Relaxed surfaces of Gd2Ti2O7 (Fd-3m)

Miller indices refer to the conventional cell with roughly a = 10.2 Å. A slab's termination, or an adsorbate's site, needn't be the most stable one. Unless it was free, the lattice is the bulk crystal's, which may come from another functional.

A (100) slab (12 Gd, 42 O and 12 Ti atoms), relaxed in r2SCAN:
66
Lattice="7.1966 0 0 0 7.1966 0 0 0 30.6463" pbc="T T F"
O 0.281 4.667 7.504
O 3.318 4.663 7.513
Gd 5.398 5.177 7.688
Ti 1.798 5.04 8.322
O 0.175 2.088 9.028
O 3.423 2.088 9.026
O 1.798 6.703 8.967
O 5.397 6.81 8.985
O 5.398 3.908 9.515
O 1.798 4.12 10.05
Ti 3.67 3.387 10.124
Ti 7.124 3.386 10.128
Gd 3.636 0.245 10.19
Gd 7.157 0.244 10.191
O 3.885 5.169 11.441
O 6.909 5.168 11.443
O 1.799 0.135 11.573
O 3.778 2.285 11.593
O 7.015 2.284 11.595
O 5.396 0.15 11.982
Ti 5.397 5.483 12.524
Gd 1.801 5.435 12.586
Ti 5.396 1.891 12.962
Gd 1.798 1.689 13.052
O 5.397 3.702 13.534
O 1.796 3.703 14.011
O 3.953 5.802 14.032
O 6.836 5.804 14.032
O 3.969 1.519 14.102
O 6.823 1.521 14.103
O 1.797 7.184 14.538
Gd 3.592 3.807 15.329
Gd 7.19 3.807 15.319
Ti 3.597 7.091 15.323
Ti 7.196 7.091 15.325
O 5.396 7.184 16.109
O 0.371 1.518 16.546
O 3.224 1.521 16.544
O 5.394 3.702 16.637
O 0.355 5.802 16.616
O 3.238 5.804 16.616
O 1.798 3.702 17.114
Gd 5.396 1.689 17.595
Ti 1.797 1.891 17.686
Gd 5.4 5.434 18.062
Ti 1.799 5.483 18.124
O 1.798 0.149 18.665
O 5.398 0.134 19.074
O 0.181 2.285 19.055
O 3.417 2.284 19.053
O 0.287 5.168 19.206
O 3.311 5.168 19.205
Gd 0.038 0.245 20.458
Gd 3.559 0.244 20.456
Ti 0.072 3.387 20.524
Ti 3.526 3.386 20.52
O 5.397 4.119 20.598
O 1.8 3.907 21.133
O 3.774 2.087 21.62
O 7.022 2.088 21.622
O 5.397 6.702 21.68
O 1.799 6.81 21.662
Ti 5.397 5.039 22.325
Gd 1.8 5.177 22.96
O 3.88 4.666 23.143
O 6.917 4.663 23.135
